Relaxed surfaces of V13S24 (R-3)

Miller indices refer to the conventional cell with roughly a = 11.3 Å, c = 17.3 Å. A slab's termination, or an adsorbate's site, needn't be the most stable one. Unless it was free, the lattice is the bulk crystal's, which may come from another functional.

A (11-23) slab (72 S and 39 V atoms, net moment 51 μB), relaxed in r2SCAN with the first 37 atoms held:
111
Lattice="8.8302 0 0 -1.2856 18.5149 0 0 0 25.5443" pbc="T T F"
S 5.288 3.257 11.369
S 6.505 6.313 11.414
S 4.128 0.18 11.456
S 7.836 9.36 11.497
S 0.246 12.465 11.489
S 1.511 15.623 11.469
V 4.196 5.324 11.552
V -0.635 14.652 11.718
V 3.13 2.323 11.756
V 5.609 8.509 11.795
V 6.902 11.58 11.756
S 3.462 7.538 12.044
S 4.727 10.696 12.024
S 5.968 13.801 12.016
V 0.778 17.837 11.96
S 0.971 1.389 12.144
S 2.131 4.466 12.057
S 7.299 16.848 12.098
S 2.663 13.224 13.425
S 6.597 1.047 13.486
S 7.774 4.011 13.48
S 1.521 10.098 13.484
S 4.041 16.417 13.505
V 5.504 3.304 13.649
S 0.303 7.02 13.581
V 4.518 0.27 13.766
V 6.902 6.183 13.801
V 0.455 12.096 13.835
V 1.844 15.441 13.801
V 6.259 15.441 13.801
S 4.671 5.346 14.02
V -0.53 9.062 13.952
S 3.452 2.268 14.117
S 6.03 8.355 14.121
S 7.207 11.319 14.115
S -0.354 14.464 14.096
S 1.025 17.657 14.176
S 4.021 11.03 7.348
S 5.165 14.144 7.321
S 0.227 1.677 7.424
S 1.346 4.721 7.353
S 2.699 8 7.373
S 6.445 17.178 7.393
S 3.661 18.353 7.542
S 6.084 2.909 7.647
S 1.032 12.183 7.627
S 2.358 15.249 7.557
S 7.413 6.057 7.878
S -0.182 9.005 7.874
V 3.097 13.074 7.94
V 7.003 0.853 8.023
V 0.759 6.878 7.992
V 4.299 16.272 7.972
V 8.116 3.736 8.058
V 1.957 10.176 8.06
S 3.975 5.515 9.286
S -0.987 14.819 9.328
S 2.827 2.389 9.363
S 5.357 8.722 9.381
S 6.641 11.825 9.354
V 5.654 14.006 9.646
S 0.184 17.893 9.572
V 7.535 7.737 9.684
V 4.564 11.057 9.69
V 6.881 16.854 9.724
V 0.723 1.583 9.801
V 1.873 4.468 9.75
V 3.265 7.721 9.773
S 7.263 0.644 10.147
S 3.443 13.065 10.11
S 4.645 16.129 10.138
S 8.47 3.686 10.213
S 0.983 6.786 10.162
S 2.304 9.966 10.161
S 4.01 10.957 15.425
S 5.263 14.007 15.434
S 2.886 7.886 15.49
S 6.579 17.106 15.506
S 0.243 1.648 15.607
S 1.568 4.807 15.581
V 2.888 13.12 15.676
V 8.218 3.897 15.826
V 1.781 10.001 15.823
V 6.777 0.694 15.853
V 4.304 16.257 15.917
V 0.714 7.113 15.968
S 5.963 2.984 16.058
S 7.268 6.103 16.167
S 0.857 12.183 16.163
S 2.159 15.279 16.152
S 3.373 18.418 16.155
S -0.348 9.138 16.281
V 6.128 4.698 17.591
V 4.307 10.817 17.579
V 5.623 13.964 17.632
V 3.209 7.895 17.67
V 6.758 16.926 17.746
V 0.403 1.398 17.777
V 1.744 4.687 17.767
S 3.98 5.592 18.073
S 5.234 8.784 18.05
S 6.296 11.839 18.073
S 3.481 12.956 18.11
S 0.014 17.946 18.102
S 8.3 3.795 18.245
S 2.253 9.947 18.209
S 7.607 14.843 18.154
S 7.158 0.593 18.268
S 1.134 6.872 18.332
S 4.656 16.013 18.264
S 2.229 2.568 18.484

A (0001) slab (96 S and 52 V atoms, net moment 68 μB), relaxed in r2SCAN with the first 50 atoms held:
148
Lattice="11.543 0 0 0 19.9931 0 0 0 26.146" pbc="T T F"
S 1.964 0.016 11.555
S 7.797 0.078 11.571
S 4.884 1.653 11.616
S 10.547 1.693 11.555
S 1.94 3.205 11.571
S 7.67 3.403 11.616
S 4.761 4.94 11.616
S 10.525 5.036 11.566
S 1.919 6.597 11.566
S 7.577 6.714 11.571
S 4.804 8.287 11.555
S 10.642 8.36 11.566
S 7.736 10.013 11.555
S 2.026 10.074 11.571
S 10.656 11.649 11.616
S 4.775 11.689 11.555
S 7.712 13.202 11.571
S 1.898 13.4 11.616
S 10.532 14.937 11.616
S 4.754 15.033 11.566
S 7.69 16.594 11.566
S 1.806 16.71 11.571
S 10.575 18.284 11.555
S 4.87 18.356 11.566
V 0 6.664 13.073
V 5.772 16.661 13.073
S 0.887 1.679 14.53
S 6.782 8.388 14.53
S 3.873 9.925 14.53
S 6.659 11.676 14.53
S 1.011 18.385 14.53
S 9.645 19.922 14.53
S 3.831 0.127 14.575
S 6.768 1.64 14.59
S 3.807 3.316 14.59
S 9.517 3.255 14.575
S 0.901 4.969 14.58
S 6.739 5.041 14.59
S 3.966 6.615 14.575
S 9.624 6.732 14.58
S 1.018 8.293 14.58
S 9.603 10.124 14.575
S 0.996 11.636 14.59
S 3.746 13.251 14.575
S 9.579 13.312 14.59
S 0.968 15.038 14.59
S 6.673 14.965 14.58
S 9.737 16.612 14.575
S 3.853 16.728 14.58
S 6.789 18.289 14.58
V 11.519 0.011 7.658
S 6.789 1.751 8.715
S 3.866 3.262 8.708
S 9.577 6.727 8.744
S 6.701 8.316 8.738
S 3.815 10.028 8.749
S 9.644 13.247 8.685
S 0.887 14.996 8.749
S 9.582 0.04 8.794
S 1.028 1.665 8.782
S 9.604 3.441 8.833
S 1.012 4.982 8.753
S 6.684 5.019 8.769
S 3.747 6.587 8.799
S 0.954 8.38 8.79
S 9.72 9.926 8.8
S 1.025 11.712 8.754
S 3.842 13.438 8.781
S 6.778 14.961 8.751
S 3.796 16.616 8.772
S 9.511 16.561 8.771
S 0.937 18.295 8.775
S 6.729 18.368 8.754
S 3.98 19.952 8.774
S 6.773 11.616 8.903
V 0.061 3.46 10.148
V 8.571 5.245 10.119
V 11.525 6.634 10.13
V 5.612 6.654 10.088
V 5.636 9.864 10.069
V 8.86 11.525 10.07
V 3.072 11.856 10.145
V 5.747 16.647 10.113
V 6.012 0.157 10.191
V 3.164 1.514 10.175
V 8.529 1.954 10.226
V 5.703 3.345 10.159
V 2.953 4.712 10.233
V 2.825 8.314 10.165
V 8.535 8.387 10.248
V 0.276 10.186 10.224
V 11.475 13.274 10.184
V 5.837 13.421 10.154
V 8.688 14.688 10.212
V 11.271 16.55 10.164
V 2.985 18.254 10.178
V 8.543 18.257 10.174
V 2.566 15.082 10.251
V 11.529 0.042 10.367
V 5.786 3.29 15.779
V 8.785 1.378 15.92
V 3.206 8.243 15.895
V 8.627 8.637 15.934
V 5.495 13.139 15.922
V 8.779 14.938 15.898
V 2.818 18.614 15.913
V 2.607 1.818 15.971
V 11.303 3.175 15.955
V 2.786 5.071 15.968
V 8.771 5.068 15.972
V 0.024 6.678 16.033
V 6.044 6.775 15.982
V 11.477 9.904 15.992
V 5.84 10.052 15.962
V 2.7 11.47 16
V 2.946 15.011 15.981
V 5.79 16.691 16.016
V 8.744 18.08 16.027
V 5.71 19.865 15.998
V 0.069 19.98 15.987
V 8.454 11.8 16.076
V 0.135 13.461 16.077
V 0.159 16.671 16.058
S 10.542 11.709 17.243
S 7.595 13.399 17.346
S 2.025 16.739 17.347
S 7.711 19.884 17.313
S 1.906 0.071 17.438
S 10.526 1.581 17.431
S 4.744 1.668 17.363
S 7.732 3.292 17.352
S 1.792 3.374 17.372
S 4.834 5.031 17.371
S 10.585 4.957 17.392
S 1.976 6.71 17.374
S 7.804 6.764 17.375
S 4.884 8.329 17.397
S 10.536 8.365 17.395
S 1.929 9.887 17.365
S 4.746 11.613 17.391
S 1.956 13.297 17.397
S 4.817 14.946 17.356
S 10.613 15.009 17.408
S 7.737 16.598 17.402
S 4.76 18.343 17.393
S 10.63 18.306 17.377
S 7.671 10.078 17.46
V 5.795 3.321 18.488

A (11-20) slab (48 S and 26 V atoms, net moment 34 μB), relaxed in r2SCAN with the first 25 atoms held:
74
Lattice="8.8302 0 0 2.5711 13.1163 0 0 0 25.315" pbc="T T F"
V 8.075 4.44 10.999
V 0 0 11.246
V 4.415 0 11.246
V 1.936 2.227 11.246
V 5.701 6.558 11.246
V 9.465 10.889 11.246
V 3.327 8.676 11.493
S 8.539 2.25 12.147
S 6.023 4.37 12.133
S 9.886 8.768 12.214
S 7.319 11 12.242
S 2.218 0.069 12.263
S 3.542 6.526 12.256
S 9.168 5.392 13.052
S 6.699 7.598 13.144
S 5.234 1.136 13.186
S 2.817 3.216 13.21
S 10.362 12.023 13.165
S 4.159 9.746 13.271
V 7.089 5.405 13.877
V 0.643 3.279 14.132
V 4.635 7.43 14.124
V 1.928 9.837 14.132
V 8.052 12.244 14.139
V 3.026 1.153 14.386
S 5.011 0.691 7.134
S 6.263 7.342 7.112
S 10.064 11.554 7.109
S 2.282 2.623 7.173
S 8.8 5.142 7.158
S 3.764 9.434 7.214
V 9.477 3.491 8.409
V 3.334 1.025 8.536
V 6.891 5.698 8.477
V 2.03 10.023 8.534
V 8.331 12.093 8.513
V 4.555 7.77 8.587
S 7.228 3.367 9.097
S 0.972 1.106 9.304
S 4.723 5.547 9.28
S 2.336 7.776 9.343
S 8.614 9.869 9.274
S 6.08 12.009 9.305
S 4.121 2.184 10.227
S 1.541 4.403 10.189
S 7.888 6.636 10.198
S 6.637 0.054 10.275
S 5.433 8.777 10.339
S 2.944 10.935 10.355
S 7.241 3.249 15.033
S 2.28 7.6 14.995
S 8.456 9.865 14.977
S 4.836 5.349 15.062
S 5.922 12.001 15.121
S 0.863 1.066 15.189
S 7.884 6.433 16.102
S 1.488 4.312 16.214
S 5.419 8.607 16.168
S 2.688 10.845 16.19
S 9.064 13.054 16.154
S 4.032 2.113 16.278
V 3.188 8.627 16.765
V 9.183 10.807 16.763
V 7.989 4.194 16.884
V 5.506 6.413 16.89
V 1.327 6.618 16.903
V 6.856 12.922 16.903
V 1.819 1.939 17.005
S 9.967 8.791 17.937
S 3.472 6.645 18.022
S 8.793 2.566 18.194
S 7.505 11.141 18.203
S 2.494 0.3 18.318
S 6.341 4.785 18.27

A (4-2-23) slab (120 S and 65 V atoms, net moment 85 μB), relaxed in r2SCAN with the first 62 atoms held:
185
Lattice="13.3659 0 0 4.9844 19.3618 0 0 0 28.0693" pbc="T T F"
S 11.383 0.459 12.446
S 4.684 0.487 12.528
S 12.13 3.686 12.509
S 6.32 7.035 12.488
S 13.86 10.265 12.55
S 8.835 16.611 12.504
S 5.519 3.785 12.554
S 12.943 6.91 12.643
S 7.086 10.232 12.598
S 7.956 13.405 12.608
S 14.692 13.553 12.566
S 15.491 16.64 12.595
V 6.683 15.484 12.743
S 8.805 4.695 12.843
S 7.887 1.341 12.937
S 1.296 1.373 12.888
S 2.862 7.821 12.933
S 11.241 14.327 12.892
S 12.04 17.414 12.92
S 5.41 17.562 12.878
S 2.062 4.571 12.998
S 9.618 7.92 12.978
S 3.698 11.118 12.958
S 10.364 11.146 13.04
S 4.531 14.356 12.982
V 12.594 1.776 13.789
V 6.881 5.266 13.832
V 5.823 1.942 14.01
V 13.351 4.866 14.046
V 7.532 8.383 14.035
V 14.215 8.383 14.035
V 15.079 11.901 14.023
V 10.024 18.064 14.035
V 16.707 18.064 14.035
V 9.241 14.825 14.059
V 8.183 11.501 14.237
V 15.837 14.99 14.28
S 4.7 5.621 15.029
S 10.533 2.411 15.087
S 11.367 5.648 15.111
S 5.447 8.847 15.092
S 12.202 8.946 15.137
S 13.003 12.196 15.071
S 7.177 15.426 15.133
S 8.009 18.714 15.149
S 3.823 2.44 15.178
S 6.26 12.072 15.226
S 13.769 15.394 15.181
S 14.639 18.567 15.191
V 8.382 1.283 15.326
S 15.488 9.856 15.426
S 12.94 0.127 15.475
S 13.738 3.214 15.503
S 7.109 3.362 15.461
S 7.979 6.534 15.471
S 14.57 6.502 15.52
S 9.545 12.982 15.516
S 10.381 16.28 15.541
S 6.23 0.156 15.565
S 8.745 9.732 15.581
S 16.301 13.081 15.561
S 17.047 16.307 15.623
S 3.334 9.524 7.277
S 11.78 15.894 7.274
S 6.011 19.108 7.329
S 12.473 19.15 7.306
S 2.25 6.173 7.37
S 10.248 9.436 7.355
S 4.314 12.649 7.375
S 10.979 12.652 7.403
S 1.933 2.956 7.493
S 7.913 3.223 7.487
S 9.088 6.253 7.452
S 5.412 15.805 7.557
V 6.989 5.376 7.708
S 5.4 6.758 7.669
V 3.291 7.769 8.833
V 1.464 1.269 8.935
V 3.935 10.878 8.883
V 10.574 11.028 8.872
V 4.787 14.123 8.918
V 11.509 14.368 8.853
V 12.25 17.494 8.878
V 7.905 1.217 8.972
V 2.213 4.72 8.985
V 9.818 7.947 9.03
V 5.739 17.608 8.991
V 9.09 4.543 9.158
S 12.929 1.845 9.877
S 15.416 11.515 9.922
S 9.573 14.713 9.862
S 16.273 14.71 9.883
S 10.33 17.92 9.893
S 17.152 17.995 9.885
S 7.115 5.12 10.031
S 13.672 5.069 10.009
S 14.612 8.266 9.964
S 7.919 8.414 9.994
S 8.731 11.55 9.962
S 6.128 1.762 10.055
S 9.479 2.552 10.176
S 12.085 12.352 10.231
S 12.923 15.619 10.194
S 13.656 18.78 10.233
S 2.826 2.731 10.266
S 3.595 5.869 10.339
S 10.44 6.051 10.275
S 4.625 9.147 10.258
V 13.407 10.316 10.32
S 5.372 12.361 10.278
S 6.24 15.594 10.348
S 7.139 18.878 10.316
S 11.259 9.26 10.354
V 10.875 16.052 11.323
V 0.111 0.098 11.397
V 2.633 9.62 11.414
V 17.504 16.132 11.399
V 0.842 3.203 11.464
V 8.389 6.624 11.525
V 3.384 12.915 11.525
V 10.011 12.93 11.485
V 11.629 19.094 11.478
V 7.468 3.182 11.555
V 9.173 9.784 11.616
V 14.881 6.363 11.675
V 13.502 10.4 16.398
V 11.705 3.865 16.536
V 5.903 7.002 16.46
V 6.696 10.139 16.547
V 7.648 13.522 16.492
V 5.057 3.811 16.579
V 12.477 7.114 16.615
V 14.251 13.583 16.58
V 8.432 17.038 16.565
V 10.913 0.634 16.674
V 14.938 16.682 16.697
V 4.201 0.726 16.76
S 4.566 10.709 17.64
S 8.815 1.184 17.716
S 9.669 4.442 17.697
V 1.684 6.409 17.743
S 3.812 7.516 17.724
S 11.45 10.813 17.738
S 12.147 14.019 17.712
S 6.294 17.498 17.683
S 2.13 1.252 17.831
S 2.998 4.41 17.833
S 10.499 7.655 17.759
S 12.926 17.252 17.843
S 6.336 5.231 18.102
S 7.103 8.391 18.124
S 13.918 8.476 18.135
S 7.862 11.707 18.121
S 14.694 11.708 18.091
S 8.684 15.044 18.09
S 5.502 2.063 18.22
S 12.13 2.068 18.177
S 13.022 5.225 18.158
S 15.477 14.894 18.194
S 16.255 18.139 18.216
S 9.655 18.231 18.199
S 5.502 14.076 18.936
V 5.871 11.856 18.974
V 6.878 15.857 18.982
V 10.235 2.717 19.064
V 11.055 5.794 19.114
V 5.181 8.929 19.066
V 11.959 8.896 19.144
V 12.8 12.231 19.054
V 13.513 15.274 19.107
V 7.716 18.802 19.148
V 3.559 2.444 19.218
V 4.49 5.73 19.204
V 14.337 18.536 19.194
S 9.608 0.969 20.5
S 12.366 10.587 20.597
S 4.05 4.13 20.699
S 10.702 4.124 20.698
S 4.763 7.372 20.688
S 11.439 7.41 20.71
S 5.791 10.558 20.673
S 13.198 13.748 20.715
S 7.432 16.976 20.703
S 14.053 16.973 20.685
S 3.254 0.907 20.804

A (13-41) slab (120 S and 65 V atoms, net moment 83 μB), relaxed in r2SCAN with the first 66 atoms held:
185
Lattice="13.3659 0 0 3.2858 18.2663 0 0 0 28.2541" pbc="T T F"
S 11.295 17.026 11.705
V 11.682 14.828 11.843
S 4.559 16.892 11.779
S 12.871 1.73 11.863
S 6.28 1.788 11.875
V 4.786 14.393 11.974
V 7.455 6.786 12.214
S 7.109 9.144 12.24
S 13.819 9.188 12.324
S 5.348 12.192 12.274
S 12.09 12.39 12.296
V 14.225 6.825 12.487
S 7.919 4.53 12.658
S 9.668 1.416 12.756
S 3.002 1.454 12.834
S 1.164 4.492 12.76
V 11.667 8.221 12.952
V 6.627 17.355 12.952
V 13.31 17.355 12.952
S 8.805 11.951 13.144
S 6.967 14.989 13.071
S 13.667 15.027 13.149
S 15.416 11.913 13.246
V 9.109 9.617 13.417
S 11.244 4.053 13.609
S 4.621 4.251 13.63
S 9.516 7.255 13.58
S 2.86 7.299 13.665
V 2.513 9.657 13.691
V 5.183 2.049 13.931
S 3.689 14.655 14.03
S 10.463 14.712 14.041
V 11.653 1.615 14.062
S 8.696 17.817 14.125
S 15.325 17.683 14.2
V 4.135 12.332 14.321
V 10.818 12.332 14.321
S 6.311 6.981 14.442
S 12.94 6.847 14.517
V 6.698 4.783 14.581
S 4.581 10.009 14.613
S 11.173 9.952 14.601
V 13.168 4.348 14.712
S 13.729 2.147 15.012
S 7.106 2.345 15.033
V 5.757 15.007 14.952
S 5.41 17.365 14.977
S 12.12 17.409 15.062
V 12.527 15.047 15.225
S 6.221 12.752 15.396
S 7.969 9.637 15.494
S 12.831 12.713 15.498
S 14.669 9.675 15.571
V 1.643 7.31 15.69
V 8.326 7.31 15.69
V 9.969 16.443 15.69
S 1.983 4.944 15.809
S 3.821 1.906 15.882
S 8.682 4.982 15.887
S 10.431 1.868 15.984
V 7.411 17.839 16.155
S 9.546 12.274 16.347
S 7.817 15.477 16.318
S 2.922 12.472 16.368
S 14.527 15.52 16.403
V 14.181 17.879 16.429
S 10.043 2.895 6.875
S 3.302 2.897 6.956
S 13.315 17.274 7.245
S 2.62 13.4 7.295
S 6.595 17.321 7.284
S 9.162 13.378 7.359
S 11.651 5.749 7.805
S 4.764 5.765 7.824
S 9.322 9.5 7.816
V 10.139 1.008 7.907
S 2.621 9.237 7.893
V 3.477 1.039 8.001
V 2.623 11.488 8.349
V 9.378 11.503 8.43
S 10.34 16.318 8.358
V 11.584 3.677 8.618
S 3.609 16.542 8.555
S 12.185 1.344 8.697
V 4.877 3.679 8.664
S 6.403 8.521 8.736
S 5.469 1.338 8.807
S 12.841 8.587 8.896
V 10.689 14.242 9.004
V 3.971 14.344 8.98
S 4.654 11.699 9.225
S 11.357 11.861 9.225
V 4.403 9.41 9.276
V 6.305 6.221 9.405
S 6.985 4.02 9.478
S 13.673 4.103 9.483
V 13.102 6.48 9.453
V 12.249 16.785 9.516
S 8.736 0.98 9.565
V 5.778 16.84 9.583
S 2.072 1.035 9.687
S 12.838 14.57 9.749
S 6.059 14.531 9.81
S 14.595 11.46 10.012
S 8.542 6.736 10.132
V 14.752 8.96 10.126
S 8.002 11.498 10.1
V 8.263 9.088 10.248
S 1.891 6.712 10.275
V 16.601 18.156 10.306
S 3.718 3.707 10.518
S 10.414 3.746 10.457
V 10.806 1.358 10.754
S 14.442 17.279 10.808
S 2.76 14.176 10.879
S 9.565 14.249 10.908
S 7.752 17.298 10.857
V 4.214 1.355 10.975
S 5.284 6.449 11.329
S 10.387 9.5 11.335
V 3.298 11.916 11.296
V 10.149 11.911 11.336
S 12 6.437 11.396
S 3.523 9.47 11.354
V 5.841 4.1 11.616
V 12.572 4.104 11.616
V 3.412 10.165 16.616
V 9.955 9.915 16.731
S 12.2 4.631 16.844
S 5.553 4.689 16.825
S 3.83 7.719 16.771
V 5.781 2.291 16.911
V 12.476 2.29 16.913
S 10.477 7.633 16.868
V 4.951 12.895 17.243
S 4.796 15.156 17.243
V 11.513 12.84 17.311
S 11.289 15.191 17.319
S 9.579 18.229 17.282
S 16.293 18.194 17.345
S 12.077 10.427 17.73
S 5.479 10.505 17.689
V 0.987 5.065 17.788
S 7.195 7.421 17.894
S 13.913 7.367 17.862
V 7.703 5.118 17.981
S 1.234 2.678 18.086
S 7.837 2.697 18.208
S 6.295 17.878 18.363
V 5.102 6.335 18.542
S 7.071 13.188 18.52
S 13.658 13.215 18.538
V 6.872 15.647 18.53
V 13.569 15.671 18.539
S 12.974 17.916 18.466
V 2.704 7.867 18.659
V 9.469 7.803 18.83
S 2.196 10.129 18.77
S 8.782 10.054 18.781
S 4.43 2.333 18.923
S 11.236 2.36 19.021
S 2.885 5.631 19.212
V 8.404 18.194 19.219
V 15.129 18.236 19.23
S 9.406 5.619 19.403
S 3.713 12.839 19.38
S 10.282 12.806 19.418
V 4.327 10.425 19.574
V 10.906 10.458 19.563
V 13.237 2.677 19.792
V 6.335 2.777 19.776
S 8.776 16.12 19.777
S 15.356 16.099 19.851
S 4.483 8.171 20.137
S 6.269 4.962 20.18
V 5.688 13.152 20.181
V 12.285 13.17 20.211
S 13.369 4.646 20.447
S 10.989 8.347 20.379
S 13.412 0.783 20.847
S 5.806 15.152 20.838
S 6.544 0.938 20.894
S 12.374 15.163 20.868
S 5.839 11.245 21.229
S 12.46 11.281 21.249

A (0001) slab (48 S and 26 V atoms, net moment 34 μB), relaxed in r2SCAN with the first 37 atoms held:
74
Lattice="11.543 0 0 -5.7715 9.9965 0 0 0 24.6894" pbc="T T F"
V 3.14 1.528 10.135
V 8.65 1.955 10.135
V 5.525 6.513 10.135
V 0 6.664 10.122
V 0 0 10.231
V 6.018 0.151 10.218
V 0 3.332 10.176
V 5.772 3.332 10.176
V 2.893 4.709 10.218
V 8.403 5.137 10.218
V -2.886 8.33 10.176
V 2.886 8.33 10.176
S 1.964 0.016 11.555
S 7.797 0.078 11.571
S 4.884 1.653 11.616
S 10.547 1.693 11.555
S 1.94 3.205 11.571
S 7.67 3.403 11.616
S 4.761 4.94 11.616
S -1.018 5.036 11.566
S 1.919 6.597 11.566
S 7.577 6.714 11.571
S 4.804 8.287 11.555
S -0.901 8.36 11.566
V 0 6.664 13.073
S 0.887 1.679 14.53
S -4.761 8.388 14.53
S 3.873 9.925 14.53
S 3.831 0.127 14.575
S 6.768 1.64 14.59
S 3.807 3.316 14.59
S 9.517 3.255 14.575
S 0.901 4.969 14.58
S 6.739 5.041 14.59
S 3.966 6.615 14.575
S -1.919 6.732 14.58
S 1.018 8.293 14.58
V 0 0 7.548
S 9.592 0.055 8.715
S 1.023 1.662 8.715
S 6.782 1.723 8.724
S 3.872 3.262 8.724
S 6.66 5.012 8.724
S 6.699 8.28 8.715
S -1.941 3.471 8.774
S 0.996 4.968 8.788
S -1.967 6.65 8.788
S 3.737 6.58 8.774
S 0.971 8.375 8.788
S -1.795 9.943 8.774
V -0.255 3.118 15.916
V 3.199 8.217 15.916
V -2.944 8.659 15.916
V 0 0 15.961
V 8.518 1.449 16.011
V 2.767 1.895 16.011
V -2.809 4.999 15.983
V 2.846 5.064 15.983
V 0 6.664 16.011
V 6.029 6.653 16.011
V -0.037 9.929 15.983
V 5.772 3.332 16.107
S 4.766 1.669 17.343
S 7.714 3.293 17.343
S 4.834 5.034 17.343
S 1.904 0.082 17.404
S 10.52 1.608 17.404
S 1.809 3.383 17.368
S -0.959 4.941 17.366
S -3.746 6.738 17.368
S 1.972 6.695 17.366
S 4.891 8.306 17.404
S -1.013 8.357 17.366
S 1.937 9.872 17.368

A (11-20) slab (48 S and 26 V atoms, net moment 34 μB), relaxed in r2SCAN with the first 31 atoms held:
74
Lattice="8.8302 0 0 2.5711 13.1163 0 0 0 26.2162" pbc="T T F"
S 10.453 11.951 11.005
S 5.413 1.04 11.097
S 9.076 5.465 11.118
S 6.52 7.694 11.139
S 2.874 3.188 11.225
S 4.103 9.774 11.163
V 8.375 11.964 11.831
V 3.349 0.872 12.077
V 0.643 3.279 12.085
V 6.767 5.686 12.092
V 1.928 9.837 12.085
V 4.312 7.711 12.339
S 7.242 3.37 12.945
S 8.584 9.9 13.006
S 6.167 11.98 13.03
S 1.039 1.093 13.052
S 4.702 5.518 13.072
S 2.233 7.724 13.165
S 4.082 2.116 13.974
S 1.515 4.348 14.003
S 7.859 6.59 13.96
S 9.184 13.047 13.953
S 5.378 8.747 14.083
S 2.862 10.867 14.069
V 8.075 4.44 14.724
V 0 0 14.97
V 4.415 0 14.97
V 1.936 2.227 14.97
V 5.701 6.558 14.97
V 9.465 10.889 14.97
V 3.327 8.676 15.217
S 2.192 7.498 7.223
S 8.701 12.582 7.882
S 3.833 1.884 8.001
S 5.158 8.341 7.951
S 2.534 10.592 7.952
S 7.868 6.356 8.137
S 1.348 4.231 8.218
V 1.384 6.578 8.897
V 3.316 8.841 9.169
V 9.537 10.984 9.22
V 4.437 0.131 9.318
V 5.802 6.639 9.305
V 2.141 2.227 9.447
V 8.191 4.489 9.423
S 8.648 2.244 10.016
S 5.968 4.433 10.044
S 9.82 8.73 10.045
S 7.296 10.956 10.018
S 3.488 6.622 10.138
S 4.838 13.112 10.111
S 8.461 2.187 15.851
S 6.021 4.328 15.908
S 4.752 13.051 15.94
S 9.839 8.764 16.011
S 7.248 10.953 15.999
S 3.587 6.489 16.096
S 9.151 5.338 16.868
S 6.838 7.535 16.878
S 10.34 12.158 16.919
S 5.256 1.104 16.959
S 2.793 3.23 16.965
S 3.94 9.491 17.605
V 10.534 10.056 17.644
V 3.006 1.012 17.721
V 9.378 3.106 17.671
V 7.023 5.252 17.651
V 4.823 7.398 17.676
V 8.001 12.08 17.749
S 1.281 1.507 19.104
S 7.627 3.629 19.062
S 5.137 5.86 19.107
S 8.948 10.378 19.111
S 6.321 12.449 19.134
